Relaxed structures from a DFT study of an N vacancy near the interface of h-BN on monolayer MoS2

They can include metastable forms and reference structures, such as a clean host or a free molecule. Learned potentials proposed many of the starting structures, and made any amorphous part.

A reaction's end (B126HMo26N125S52, charge +2), relaxed in r2SCAN+rVV10:
330
Lattice="11.4384 0 0 0 19.8119 0 0 0 16.3476" pbc="T T T"
S 11.066 0.499 1.524
S 7.982 1.261 1.521
S 4.902 2.018 1.522
S 1.825 2.783 1.524
S 10.185 3.546 1.523
S 7.105 4.305 1.521
S 4.025 5.066 1.521
S 0.945 5.83 1.522
S 9.307 6.591 1.52
S 6.228 7.353 1.52
S 3.145 8.116 1.52
S 0.067 8.877 1.519
S 8.429 9.639 1.518
S 5.348 10.402 1.518
S 2.266 11.162 1.52
S 10.626 11.922 1.519
S 7.545 12.685 1.518
S 4.463 13.447 1.52
S 1.385 14.208 1.525
S 9.743 14.967 1.52
S 6.657 15.732 1.52
S 3.579 16.493 1.526
S 0.507 17.256 1.529
S 8.86 18.02 1.529
S 5.776 18.782 1.521
S 2.701 19.545 1.526
Mo 6.221 0.749 3.077
Mo 3.144 1.512 3.08
Mo 0.066 2.277 3.081
Mo 8.423 3.038 3.078
Mo 5.345 3.797 3.078
Mo 2.266 4.561 3.079
Mo 10.625 5.324 3.078
Mo 7.547 6.084 3.077
Mo 4.467 6.846 3.076
Mo 1.386 7.609 3.077
Mo 9.747 8.37 3.076
Mo 6.668 9.132 3.075
Mo 3.587 9.893 3.076
Mo 0.507 10.654 3.076
Mo 8.866 11.416 3.075
Mo 5.786 12.178 3.075
Mo 2.705 12.937 3.078
Mo 11.063 13.697 3.078
Mo 7.981 14.462 3.075
Mo 4.901 15.222 3.079
Mo 1.823 15.984 3.087
Mo 10.187 16.741 3.079
Mo 7.09 17.508 3.078
Mo 4.02 18.274 3.081
Mo 0.942 19.038 3.086
Mo 9.304 19.81 3.078
S 11.063 0.505 4.637
S 7.98 1.264 4.632
S 4.904 2.02 4.633
S 1.826 2.787 4.635
S 10.184 3.549 4.634
S 7.105 4.307 4.633
S 4.026 5.068 4.633
S 0.945 5.833 4.633
S 9.306 6.593 4.633
S 6.228 7.354 4.632
S 3.146 8.117 4.632
S 0.066 8.877 4.632
S 8.428 9.639 4.631
S 5.348 10.401 4.631
S 2.266 11.159 4.632
S 10.624 11.918 4.632
S 7.545 12.683 4.63
S 4.465 13.443 4.632
S 1.385 14.199 4.636
S 9.74 14.961 4.633
S 6.657 15.727 4.632
S 3.586 16.492 4.636
S 0.503 17.256 4.646
S 8.861 18.021 4.613
S 5.777 18.785 4.633
S 2.705 19.548 4.637
H 9.268 17.83 6.656
N 9.303 17.814 7.732
N 5.976 0.826 7.944
B 10.345 10.273 7.944
N 0.269 10.749 7.941
N 9.256 11.227 7.947
B 4.61 0.361 7.95
N 8.431 0.36 7.993
B 2.153 0.828 7.987
N 3.514 1.288 7.957
B 11.161 1.316 8.02
N 1.074 1.765 7.995
B 8.702 1.795 7.996
N 10.068 2.238 7.998
B 6.249 2.253 7.966
B 3.796 2.719 7.972
N 7.613 2.72 7.98
B 1.353 3.198 7.978
N 5.16 3.187 7.979
N 2.712 3.66 7.984
B 10.341 3.671 7.975
N 0.264 4.133 7.968
B 7.887 4.145 7.992
B 5.436 4.611 8.019
N 9.251 4.607 7.977
B 2.989 5.084 8.012
N 6.798 5.081 8.022
B 0.539 5.557 7.975
N 4.35 5.552 8.045
N 1.901 6.025 8.004
B 9.525 6.029 7.978
B 7.073 6.501 8.035
N 10.887 6.498 7.964
N 8.435 6.971 8.005
B 2.175 7.442 8.015
B 11.161 7.915 7.963
N 1.086 8.387 7.979
B 8.709 8.387 7.989
B 6.259 8.859 8.043
N 10.071 8.861 7.954
B 3.81 9.329 8.033
N 7.621 9.335 8.007
B 1.36 9.799 7.97
N 5.171 9.806 8.039
N 2.72 10.276 7.994
B 7.893 10.746 7.977
B 5.446 11.217 7.997
B 2.993 11.685 7.975
N 6.809 11.7 7.978
B 0.544 12.154 7.957
N 4.353 12.164 7.974
N 1.9 12.64 7.964
B 9.527 12.632 7.962
B 7.081 13.109 7.968
N 10.892 13.113 7.973
B 4.625 13.568 7.961
N 8.453 13.601 7.973
B 2.181 14.039 7.979
N 5.986 14.051 7.964
N 3.528 14.522 7.963
B 11.168 14.498 8.02
N 1.071 15.008 8.017
B 8.719 15.003 7.998
B 6.242 15.453 7.979
N 10.118 15.512 8.03
B 3.793 15.922 7.97
N 7.623 15.937 7.998
B 1.364 16.373 8.018
N 5.153 16.403 7.968
N 2.672 16.882 7.992
B 10.466 16.866 7.995
B 7.848 17.323 7.963
B 5.425 17.81 7.966
B 2.985 18.285 7.988
N 6.804 18.282 7.965
B 0.522 18.758 8.044
N 4.335 18.751 7.959
N 1.859 19.187 8.011
B 9.518 19.287 7.989
B 7.058 19.707 7.961
B 4.624 6.971 8.062
N 5.985 7.444 8.067
N 3.536 7.915 8.054
N 10.881 19.668 8.051
N 10.343 16.893 11.146
N 4.623 0.382 11.246
B 8.434 0.386 11.231
N 2.172 0.853 11.242
N 11.159 1.325 11.235
N 8.708 1.796 11.243
N 0.537 12.174 11.246
N 9.525 12.646 11.24
N 7.074 13.118 11.245
B 10.887 13.113 11.239
N 4.623 13.59 11.248
B 8.435 13.585 11.239
N 2.172 14.062 11.232
B 5.985 14.058 11.248
B 3.535 14.531 11.245
N 11.16 14.533 11.203
B 1.085 15.001 11.219
N 8.709 15.005 11.204
N 6.258 15.477 11.227
B 10.07 15.472 11.197
N 3.807 15.949 11.229
B 7.618 15.946 11.216
N 1.356 16.42 11.189
B 5.169 16.42 11.238
B 2.72 16.892 11.226
B 0.269 17.364 11.191
N 7.892 17.364 11.186
N 5.441 17.836 11.227
B 9.252 17.837 11.192
N 2.99 18.307 11.221
B 6.801 18.31 11.224
N 0.539 18.779 11.19
B 4.353 18.781 11.243
B 1.903 19.253 11.231
N 9.526 19.251 11.187
N 7.075 19.722 11.226
B 10.888 19.726 11.218
B 5.984 0.857 11.252
B 3.535 1.328 11.259
B 1.084 1.8 11.255
N 6.257 2.268 11.258
B 10.069 2.272 11.255
N 3.806 2.74 11.263
B 7.618 2.743 11.262
N 1.354 3.211 11.261
B 5.167 3.214 11.268
B 2.716 3.686 11.268
N 10.342 3.682 11.261
B 0.265 4.157 11.267
N 7.89 4.154 11.265
N 5.439 4.626 11.267
B 9.252 4.628 11.268
N 2.988 5.098 11.266
B 6.8 5.1 11.27
N 0.536 5.569 11.265
B 4.349 5.571 11.269
B 1.898 6.042 11.268
N 9.524 6.041 11.265
N 7.073 6.513 11.265
B 10.886 6.513 11.268
N 4.622 6.984 11.264
B 8.434 6.985 11.268
N 2.17 7.456 11.264
B 5.983 7.456 11.267
B 3.532 7.928 11.266
N 11.158 7.928 11.263
B 1.081 8.399 11.265
N 8.707 8.4 11.263
N 6.256 8.872 11.262
B 10.069 8.87 11.265
N 3.805 9.344 11.261
B 7.617 9.341 11.264
N 1.354 9.815 11.26
B 5.167 9.813 11.264
B 2.716 10.285 11.263
N 10.341 10.287 11.258
B 0.265 10.755 11.26
N 7.891 10.759 11.258
N 5.44 11.231 11.259
B 9.252 11.227 11.257
N 2.989 11.703 11.256
B 6.801 11.699 11.259
B 4.351 12.171 11.26
B 1.9 12.642 11.252
N 10.068 15.474 14.443
B 10.339 16.889 14.423
N 0.262 17.361 14.412
N 9.25 17.832 14.424
B 0.534 18.776 14.447
N 10.883 19.719 14.45
N 8.433 0.378 14.501
B 2.168 0.851 14.53
B 11.156 1.322 14.507
N 1.079 1.793 14.53
B 8.705 1.794 14.533
N 10.067 2.265 14.533
N 2.715 3.682 14.545
B 7.888 4.155 14.541
B 5.438 4.627 14.512
B 2.988 5.098 14.515
N 6.799 5.098 14.507
N 4.349 5.569 14.481
N 1.898 6.04 14.519
B 9.522 6.041 14.548
B 7.071 6.513 14.49
B 4.621 6.984 14.46
N 8.433 6.984 14.518
B 2.171 7.455 14.506
N 5.982 7.455 14.452
N 3.532 7.926 14.464
N 1.081 8.398 14.54
B 8.705 8.399 14.532
B 6.254 8.869 14.476
B 3.804 9.34 14.484
N 7.615 9.342 14.51
B 1.353 9.812 14.548
N 5.165 9.813 14.477
N 2.715 10.284 14.521
B 7.888 10.756 14.539
B 5.437 11.227 14.518
B 2.986 11.699 14.538
N 6.798 11.7 14.535
N 4.348 12.171 14.536
N 1.897 12.644 14.547
B 9.523 12.643 14.546
B 7.071 13.114 14.54
N 10.885 13.117 14.535
B 4.62 13.586 14.545
N 8.434 13.588 14.526
B 2.169 14.059 14.523
N 5.982 14.059 14.543
N 3.53 14.531 14.533
B 11.157 14.53 14.485
N 1.08 15.003 14.476
B 8.706 15.002 14.486
B 6.255 15.473 14.526
B 3.802 15.945 14.523
N 7.617 15.945 14.485
B 1.351 16.417 14.458
N 5.165 16.417 14.531
N 2.713 16.889 14.487
B 7.889 17.36 14.474
B 5.437 17.832 14.534
B 2.985 18.304 14.508
N 6.8 18.303 14.512
N 4.347 18.775 14.544
N 1.895 19.247 14.486
B 9.522 19.247 14.457
B 7.072 19.719 14.53
B 4.62 0.379 14.564
N 5.982 0.85 14.567
N 3.53 1.322 14.564
B 6.255 2.267 14.562
B 3.804 2.739 14.557
N 7.616 2.738 14.553
B 1.353 3.21 14.55
N 5.165 3.21 14.552
B 10.339 3.682 14.556
N 0.263 4.153 14.559
N 9.25 4.625 14.554
B 0.536 5.569 14.551
N 10.885 6.512 14.559
B 11.157 7.927 14.558
N 10.067 8.87 14.566
B 10.339 10.284 14.574
N 0.264 10.757 14.576
N 9.25 11.229 14.567
B 0.535 12.172 14.557

A reaction's end (B126HMo26N125S52, charge +2), relaxed in r2SCAN+rVV10:
330
Lattice="11.4384 0 0 0 19.8119 0 0 0 16.3476" pbc="T T T"
S 11.057 0.64 1.532
S 7.975 1.402 1.523
S 4.894 2.164 1.52
S 1.817 2.928 1.52
S 10.178 3.691 1.517
S 7.098 4.452 1.515
S 4.016 5.215 1.514
S 0.937 5.98 1.514
S 9.3 6.742 1.514
S 6.22 7.505 1.515
S 3.137 8.268 1.515
S 0.058 9.031 1.518
S 8.421 9.795 1.522
S 5.34 10.556 1.523
S 2.256 11.315 1.525
S 10.616 12.08 1.535
S 7.538 12.843 1.538
S 4.456 13.598 1.533
S 1.372 14.36 1.544
S 6.655 15.88 1.542
S 3.571 16.642 1.541
S 8.855 18.165 1.542
S 5.772 18.928 1.531
S 2.693 19.69 1.534
S 9.733 15.123 1.555
S 0.492 17.405 1.552
Mo 9.293 0.14 3.087
Mo 6.214 0.899 3.08
Mo 3.136 1.662 3.08
Mo 0.057 2.426 3.078
Mo 8.416 3.185 3.073
Mo 5.337 3.946 3.072
Mo 2.257 4.71 3.071
Mo 10.617 5.472 3.07
Mo 7.539 6.232 3.07
Mo 4.458 6.995 3.07
Mo 1.378 7.758 3.071
Mo 9.739 8.519 3.074
Mo 6.66 9.28 3.075
Mo 3.578 10.041 3.076
Mo 0.498 10.802 3.082
Mo 8.857 11.564 3.087
Mo 5.777 12.326 3.087
Mo 2.697 13.085 3.089
Mo 11.054 13.849 3.104
Mo 7.973 14.613 3.106
Mo 4.893 15.373 3.094
Mo 1.815 16.136 3.104
Mo 10.171 16.901 3.111
Mo 7.09 17.663 3.093
Mo 4.014 18.425 3.091
Mo 0.936 19.189 3.099
S 11.052 0.659 4.641
S 7.972 1.416 4.634
S 4.896 2.174 4.632
S 1.817 2.938 4.631
S 10.175 3.698 4.628
S 7.097 4.456 4.627
S 4.016 5.218 4.626
S 0.936 5.98 4.626
S 9.299 6.739 4.627
S 6.219 7.5 4.627
S 3.137 8.262 4.628
S 0.059 9.02 4.631
S 8.419 9.781 4.634
S 5.338 10.544 4.634
S 2.259 11.302 4.636
S 10.616 12.059 4.645
S 7.533 12.825 4.647
S 4.457 13.59 4.643
S 3.58 16.647 4.65
S 8.844 18.184 4.649
S 5.772 18.941 4.642
S 2.701 19.704 4.644
S 1.383 14.347 4.651
S 9.734 15.119 4.673
S 6.647 15.886 4.65
S 0.497 17.413 4.667
B 4.641 0.308 7.942
N 8.461 0.301 7.943
N 6.005 0.77 7.934
B 8.728 1.732 7.945
N 10.092 2.188 7.942
B 10.364 3.616 7.946
N 0.287 4.081 7.946
B 11.18 7.858 7.949
N 10.088 8.806 7.944
B 1.377 9.741 7.942
B 10.361 10.214 7.929
N 0.285 10.692 7.913
N 9.27 11.169 7.941
B 3.008 11.631 7.94
B 0.564 12.091 7.92
N 4.365 12.111 7.942
N 1.913 12.59 7.927
B 7.08 13.045 7.938
B 4.635 13.516 7.927
B 2.196 13.989 7.939
N 5.998 13.997 7.926
N 3.539 14.472 7.935
B 6.253 15.404 7.931
B 3.804 15.876 7.948
N 5.166 16.351 7.938
B 5.463 17.758 7.94
N 6.841 18.221 7.945
N 4.365 18.696 7.945
B 7.093 19.648 7.938
B 2.184 0.785 7.964
N 3.545 1.239 7.953
B 11.185 1.266 7.953
N 1.101 1.717 7.954
B 6.276 2.196 7.961
B 3.824 2.667 7.974
N 7.64 2.664 7.962
B 1.378 3.147 7.955
N 5.187 3.133 7.99
N 2.738 3.608 7.981
B 7.911 4.087 7.988
B 5.46 4.555 8.029
N 9.273 4.553 7.968
B 3.012 5.029 8.01
N 6.822 5.026 8.033
B 0.56 5.502 7.961
N 1.922 5.97 7.994
B 9.545 5.973 7.975
B 7.093 6.444 8.04
N 10.907 6.444 7.955
N 8.455 6.916 8.007
B 2.195 7.386 7.997
N 3.554 7.86 8.036
N 1.104 8.331 7.956
B 8.726 8.33 7.984
B 6.275 8.801 8.031
B 3.826 9.272 8.008
N 7.636 9.278 8
N 5.186 9.749 8.015
N 2.735 10.222 7.962
B 7.905 10.686 7.964
B 5.455 11.158 7.968
N 6.818 11.639 7.955
B 9.537 12.567 7.954
N 10.905 13.053 7.95
N 8.457 13.533 7.965
B 11.209 14.416 8.018
B 8.674 14.925 8.008
N 1.076 14.964 7.982
N 7.638 15.881 7.964
B 1.358 16.347 8.002
N 2.678 16.832 7.984
B 7.926 17.286 7.968
N 9.343 17.75 7.985
B 3.013 18.237 7.976
B 0.553 18.747 8.006
N 1.895 19.145 7.993
B 9.541 19.198 7.963
N 10.908 19.627 7.981
N 4.372 5.497 8.05
B 4.644 6.915 8.057
N 6.004 7.388 8.065
B 10.457 16.908 8.053
N 10.12 15.436 8.28
H 10.106 15.415 9.325
N 4.639 0.318 11.242
B 8.45 0.323 11.247
N 2.188 0.789 11.234
B 3.55 1.265 11.249
N 11.175 1.26 11.234
B 1.098 1.736 11.245
N 8.723 1.733 11.241
N 6.272 2.205 11.249
B 10.084 2.208 11.247
N 3.821 2.676 11.25
N 1.37 3.147 11.246
N 10.357 3.619 11.247
N 3.004 11.639 11.248
N 4.64 13.527 11.245
N 2.188 13.998 11.245
B 3.553 14.468 11.249
N 3.823 15.885 11.234
N 1.372 16.357 11.236
B 2.738 16.83 11.242
N 5.457 17.772 11.241
N 3.006 18.244 11.226
N 0.554 18.714 11.22
B 4.369 18.719 11.244
B 1.919 19.191 11.237
N 9.541 19.186 11.235
N 7.09 19.659 11.242
B 10.902 19.663 11.242
B 6 0.794 11.251
B 7.633 2.679 11.252
B 5.183 3.151 11.256
B 2.732 3.621 11.254
B 0.28 4.093 11.252
N 7.906 4.091 11.252
N 5.455 4.562 11.255
B 9.267 4.564 11.254
N 3.003 5.034 11.253
B 6.816 5.035 11.258
N 0.552 5.505 11.252
B 4.365 5.507 11.258
B 1.914 5.978 11.256
N 9.54 5.977 11.253
N 7.088 6.449 11.255
B 10.901 6.449 11.256
N 4.637 6.921 11.255
B 8.45 6.92 11.258
N 2.186 7.393 11.253
B 5.999 7.392 11.258
B 3.548 7.863 11.256
N 11.174 7.864 11.253
B 1.097 8.334 11.256
N 8.723 8.336 11.255
N 6.272 8.808 11.255
B 10.084 8.805 11.258
N 3.821 9.28 11.252
B 7.633 9.277 11.26
B 5.182 9.749 11.257
N 1.369 9.752 11.252
B 2.732 10.22 11.255
N 10.357 10.223 11.257
B 0.281 10.69 11.261
N 7.906 10.695 11.259
N 5.455 11.168 11.252
B 9.267 11.161 11.269
B 6.816 11.635 11.263
N 0.553 12.111 11.259
B 4.367 12.108 11.254
B 1.917 12.578 11.259
N 9.541 12.582 11.276
B 10.903 13.045 11.287
N 7.09 13.055 11.264
B 8.45 13.518 11.293
B 6.001 13.996 11.263
N 11.175 14.471 11.286
B 1.105 14.94 11.273
N 8.726 14.942 11.298
N 6.274 15.414 11.255
B 7.631 15.887 11.285
B 5.185 16.358 11.251
N 10.359 16.826 11.271
B 0.287 17.303 11.261
N 7.908 17.3 11.258
B 9.265 17.778 11.272
B 6.816 18.248 11.255
B 10.086 15.411 11.361
N 6.001 7.398 14.443
N 0.281 17.304 14.442
N 8.452 0.321 14.534
B 2.187 0.795 14.538
B 11.175 1.266 14.527
N 1.098 1.737 14.537
B 8.724 1.739 14.545
B 6.273 2.211 14.55
N 10.086 2.209 14.544
B 3.823 2.683 14.538
N 7.635 2.682 14.542
B 1.372 3.154 14.543
N 5.184 3.154 14.523
N 2.734 3.625 14.524
B 10.358 3.626 14.55
B 7.907 4.098 14.519
B 5.457 4.57 14.482
N 9.269 4.569 14.534
B 3.007 5.041 14.496
N 6.818 5.041 14.475
B 0.555 5.512 14.54
N 4.368 5.512 14.456
N 1.917 5.983 14.509
B 9.541 5.984 14.531
B 7.09 6.456 14.469
N 10.903 6.455 14.549
B 4.64 6.926 14.45
N 8.451 6.927 14.501
B 2.189 7.397 14.508
N 3.55 7.869 14.469
N 1.1 8.341 14.549
B 8.723 8.341 14.529
B 6.272 8.812 14.482
B 3.822 9.283 14.5
N 7.634 9.285 14.516
N 5.183 9.756 14.495
N 2.733 10.227 14.54
B 5.456 11.169 14.539
N 1.915 12.588 14.549
N 10.903 13.06 14.535
N 8.452 13.531 14.54
B 2.188 14.002 14.527
N 3.549 14.474 14.539
B 11.176 14.473 14.496
N 1.098 14.946 14.48
B 8.724 14.945 14.513
N 10.086 15.417 14.463
B 3.821 15.889 14.536
N 7.635 15.888 14.519
B 1.37 16.361 14.474
N 2.731 16.832 14.499
B 10.358 16.833 14.46
B 7.907 17.304 14.517
N 9.269 17.775 14.472
B 3.004 18.248 14.525
N 6.818 18.246 14.549
B 0.553 18.72 14.478
N 1.914 19.191 14.505
B 9.541 19.191 14.499
N 10.902 19.662 14.486
B 4.638 0.324 14.57
N 6.001 0.794 14.574
N 3.549 1.266 14.559
N 0.282 4.096 14.55
B 11.176 7.869 14.559
N 10.085 8.813 14.568
B 1.372 9.755 14.561
B 10.358 10.227 14.58
N 0.282 10.7 14.582
B 7.906 10.698 14.552
N 9.269 11.172 14.573
B 3.005 11.642 14.552
N 6.817 11.643 14.553
B 0.554 12.114 14.56
N 4.366 12.115 14.553
B 9.541 12.586 14.555
B 7.09 13.057 14.56
B 4.638 13.529 14.56
N 6.001 14.002 14.562
B 6.273 15.416 14.552
N 5.183 16.36 14.553
B 5.455 17.776 14.56
N 4.365 18.719 14.561
B 7.09 19.663 14.557

A reaction's end (B126HMo26N125S52, charge +2), relaxed in r2SCAN+rVV10:
330
Lattice="11.4384 0 0 0 19.8119 0 0 0 16.3476" pbc="T T T"
S 10.914 0.586 1.537
S 7.832 1.347 1.528
S 4.752 2.11 1.526
S 1.674 2.874 1.526
S 10.035 3.635 1.524
S 6.954 4.396 1.52
S 3.873 5.16 1.52
S 0.794 5.924 1.519
S 9.157 6.685 1.518
S 6.076 7.448 1.518
S 2.994 8.213 1.518
S 11.355 8.974 1.518
S 8.278 9.737 1.519
S 5.196 10.499 1.52
S 2.114 11.26 1.522
S 10.475 12.022 1.525
S 7.394 12.784 1.525
S 4.313 13.544 1.528
S 1.233 14.308 1.536
S 9.592 15.071 1.537
S 6.51 15.829 1.533
S 3.428 16.589 1.539
S 0.352 17.352 1.55
S 8.712 18.113 1.539
S 5.63 18.875 1.533
S 2.55 19.637 1.538
Mo 9.149 0.083 3.091
Mo 6.071 0.844 3.085
Mo 2.994 1.607 3.086
Mo 11.353 2.37 3.085
Mo 8.273 3.13 3.08
Mo 5.194 3.892 3.078
Mo 2.114 4.656 3.077
Mo 10.474 5.417 3.076
Mo 7.396 6.178 3.074
Mo 4.315 6.941 3.074
Mo 1.235 7.704 3.074
Mo 9.596 8.464 3.074
Mo 6.517 9.226 3.075
Mo 3.435 9.988 3.076
Mo 0.356 10.749 3.078
Mo 8.715 11.511 3.079
Mo 5.635 12.272 3.08
Mo 2.554 13.032 3.085
Mo 10.912 13.794 3.089
Mo 7.831 14.557 3.088
Mo 4.752 15.318 3.089
Mo 1.673 16.08 3.103
Mo 10.029 16.844 3.103
Mo 6.949 17.607 3.091
Mo 3.873 18.369 3.093
Mo 0.793 19.132 3.102
S 10.909 0.6 4.647
S 7.829 1.358 4.639
S 4.755 2.119 4.637
S 1.675 2.884 4.636
S 10.032 3.644 4.634
S 6.954 4.402 4.632
S 3.873 5.165 4.631
S 0.794 5.928 4.631
S 9.156 6.687 4.63
S 6.076 7.448 4.63
S 2.994 8.21 4.63
S 11.354 8.97 4.631
S 8.277 9.731 4.631
S 5.196 10.493 4.632
S 2.115 11.251 4.635
S 10.473 12.01 4.637
S 7.393 12.775 4.636
S 4.316 13.535 4.639
S 1.234 14.292 4.646
S 9.586 15.057 4.647
S 6.51 15.825 4.643
S 3.439 16.588 4.649
S 8.703 18.119 4.649
S 5.633 18.881 4.643
S 2.559 19.647 4.648
S 0.352 17.353 4.669
B 4.66 0.367 7.944
N 6.016 0.829 7.932
N 3.573 1.31 7.949
B 1.392 3.216 7.949
N 0.298 4.14 7.942
B 10.372 10.258 7.945
N 0.297 10.733 7.929
B 0.57 12.133 7.946
B 4.655 13.553 7.948
N 6.012 14.036 7.941
B 6.279 15.441 7.95
N 8.464 0.357 7.971
B 2.224 0.884 7.978
B 11.187 1.361 7.982
N 1.115 1.784 7.966
B 8.732 1.788 7.96
B 6.289 2.255 7.953
N 10.095 2.256 7.958
B 3.846 2.739 7.958
N 7.65 2.72 7.96
N 5.204 3.194 7.972
N 2.752 3.668 7.962
B 10.373 3.685 7.951
B 7.922 4.144 7.989
B 5.476 4.615 8.018
N 9.283 4.612 7.974
B 3.026 5.089 7.993
N 6.836 5.08 8.033
B 0.572 5.561 7.956
N 4.386 5.551 8.037
N 1.934 6.023 7.981
B 9.557 6.03 7.986
N 10.919 6.496 7.962
N 8.467 6.967 8.027
B 2.207 7.438 7.992
N 3.567 7.906 8.035
B 11.192 7.91 7.959
N 1.116 8.378 7.959
B 8.738 8.38 8.007
N 10.1 8.851 7.963
B 3.84 9.317 8.016
N 7.648 9.321 8.024
B 1.389 9.787 7.951
N 5.199 9.791 8.032
N 2.749 10.261 7.971
B 7.918 10.729 7.982
B 5.47 11.199 7.987
N 9.28 11.205 7.951
B 3.024 11.666 7.958
N 6.829 11.677 7.972
N 4.38 12.149 7.96
N 1.929 12.617 7.953
B 9.547 12.606 7.956
B 7.096 13.082 7.951
N 10.914 13.085 7.966
N 8.463 13.56 7.961
B 2.217 14.005 7.98
N 3.558 14.509 7.966
B 11.179 14.467 8.02
N 1.097 14.97 8.034
B 8.711 14.957 7.99
N 10.106 15.437 8.043
B 3.847 15.905 7.979
N 7.649 15.921 7.976
N 5.191 16.395 7.957
N 2.726 16.88 8.031
B 7.902 17.327 7.989
B 5.474 17.805 7.954
N 9.304 17.813 8.042
B 3.049 18.285 8.014
N 6.836 18.278 7.957
N 4.382 18.753 7.962
N 1.953 19.228 8.034
B 9.525 19.24 8.024
B 7.097 19.7 7.95
N 10.894 19.708 8.043
B 7.107 6.497 8.052
B 4.658 6.967 8.057
N 6.018 7.436 8.077
B 6.288 8.848 8.05
B 1.479 16.284 8.065
B 10.246 16.801 8.075
H 0.262 17.205 8.106
B 0.621 19.037 8.073
N 4.654 0.36 11.244
B 8.465 0.364 11.247
N 2.203 0.831 11.227
N 11.19 1.303 11.227
B 1.114 1.779 11.244
N 8.739 1.775 11.246
N 1.385 3.189 11.248
N 0.568 12.152 11.248
N 9.556 12.624 11.248
B 10.917 13.09 11.248
N 4.654 13.568 11.249
N 2.203 14.039 11.232
B 3.566 14.508 11.246
N 11.19 14.511 11.218
B 1.114 14.977 11.226
N 8.74 14.983 11.233
B 10.1 15.45 11.227
N 6.289 15.455 11.245
N 3.838 15.927 11.229
B 7.649 15.925 11.247
N 1.387 16.398 11.18
B 5.201 16.398 11.249
B 2.752 16.869 11.223
N 10.374 16.87 11.182
B 0.297 17.341 11.2
N 7.923 17.342 11.23
N 5.472 17.814 11.241
B 9.281 17.815 11.225
N 3.021 18.285 11.212
B 6.833 18.287 11.25
N 0.57 18.757 11.171
B 4.385 18.759 11.245
B 1.935 19.232 11.221
N 9.557 19.229 11.214
N 7.106 19.701 11.244
B 10.916 19.705 11.222
B 6.016 0.835 11.257
B 3.567 1.307 11.251
N 6.288 2.247 11.255
B 10.099 2.251 11.251
N 3.837 2.718 11.253
B 7.649 2.722 11.26
B 5.199 3.193 11.262
B 2.747 3.664 11.259
N 10.372 3.661 11.252
B 0.295 4.136 11.258
N 7.921 4.133 11.259
N 5.47 4.604 11.26
B 9.282 4.607 11.262
N 3.018 5.076 11.258
B 6.831 5.078 11.265
N 0.567 5.547 11.257
B 4.38 5.549 11.264
B 1.929 6.021 11.262
N 9.555 6.019 11.26
N 7.104 6.491 11.262
B 10.916 6.492 11.263
N 4.652 6.963 11.261
B 8.465 6.963 11.264
N 2.201 7.434 11.26
B 6.014 7.435 11.265
B 3.563 7.906 11.264
N 11.189 7.906 11.26
B 1.112 8.377 11.263
N 8.738 8.378 11.261
B 10.099 8.848 11.263
N 6.287 8.85 11.262
N 3.835 9.322 11.261
B 7.648 9.32 11.264
N 1.385 9.793 11.259
B 5.197 9.792 11.264
B 2.747 10.262 11.262
N 10.372 10.265 11.258
B 0.295 10.733 11.26
N 7.921 10.737 11.259
N 5.47 11.209 11.259
B 9.282 11.205 11.261
N 3.019 11.68 11.254
B 6.832 11.678 11.262
B 4.381 12.149 11.26
B 1.93 12.619 11.253
N 7.105 13.096 11.253
B 8.466 13.564 11.253
B 6.016 14.037 11.256
N 6.015 7.435 14.443
B 1.385 16.397 14.448
B 10.372 16.868 14.443
N 0.295 17.34 14.412
B 0.567 18.756 14.448
N 8.467 0.358 14.53
B 2.201 0.831 14.519
B 11.189 1.302 14.513
N 1.112 1.773 14.524
B 8.738 1.774 14.546
N 10.1 2.245 14.538
B 3.837 2.719 14.549
B 1.385 3.19 14.548
N 5.198 3.19 14.542
N 2.747 3.661 14.541
B 7.921 4.135 14.527
B 5.471 4.606 14.502
N 9.283 4.605 14.536
B 3.021 5.077 14.519
N 6.832 5.077 14.486
N 4.382 5.548 14.479
N 1.931 6.019 14.53
B 9.555 6.021 14.529
B 7.104 6.493 14.469
B 4.654 6.963 14.463
N 8.465 6.964 14.491
B 2.204 7.435 14.524
N 3.565 7.906 14.482
B 8.738 8.378 14.513
B 6.287 8.849 14.47
B 3.837 9.32 14.503
N 7.648 9.321 14.495
N 5.198 9.792 14.486
N 2.748 10.264 14.544
B 7.921 10.735 14.533
B 5.47 11.206 14.526
N 6.831 11.679 14.537
N 4.381 12.151 14.546
N 1.93 12.624 14.549
B 9.556 12.623 14.548
N 10.918 13.097 14.534
B 4.653 13.566 14.549
N 8.467 13.567 14.537
B 2.202 14.039 14.517
N 3.563 14.511 14.525
B 11.19 14.51 14.487
N 1.113 14.983 14.466
B 8.739 14.981 14.508
B 6.287 15.453 14.544
N 10.101 15.454 14.459
B 3.835 15.925 14.515
N 7.65 15.925 14.517
N 5.197 16.397 14.537
N 2.746 16.869 14.468
B 7.922 17.34 14.51
B 5.47 17.812 14.545
N 9.283 17.811 14.46
B 3.018 18.284 14.494
N 6.832 18.283 14.543
N 4.379 18.755 14.538
N 1.929 19.227 14.47
B 9.555 19.227 14.486
N 10.916 19.698 14.463
B 4.652 0.359 14.561
N 6.015 0.83 14.576
N 3.563 1.302 14.551
B 6.287 2.247 14.562
N 7.649 2.718 14.552
B 10.372 3.662 14.551
N 0.296 4.133 14.557
B 0.569 5.549 14.552
N 10.917 6.492 14.551
B 11.19 7.907 14.558
N 1.114 8.378 14.557
N 10.099 8.85 14.554
B 1.386 9.792 14.565
B 10.372 10.264 14.57
N 0.296 10.737 14.582
N 9.282 11.209 14.56
B 3.019 11.679 14.551
B 0.568 12.152 14.559
B 7.104 13.094 14.55
N 6.015 14.039 14.554
B 7.104 19.699 14.555
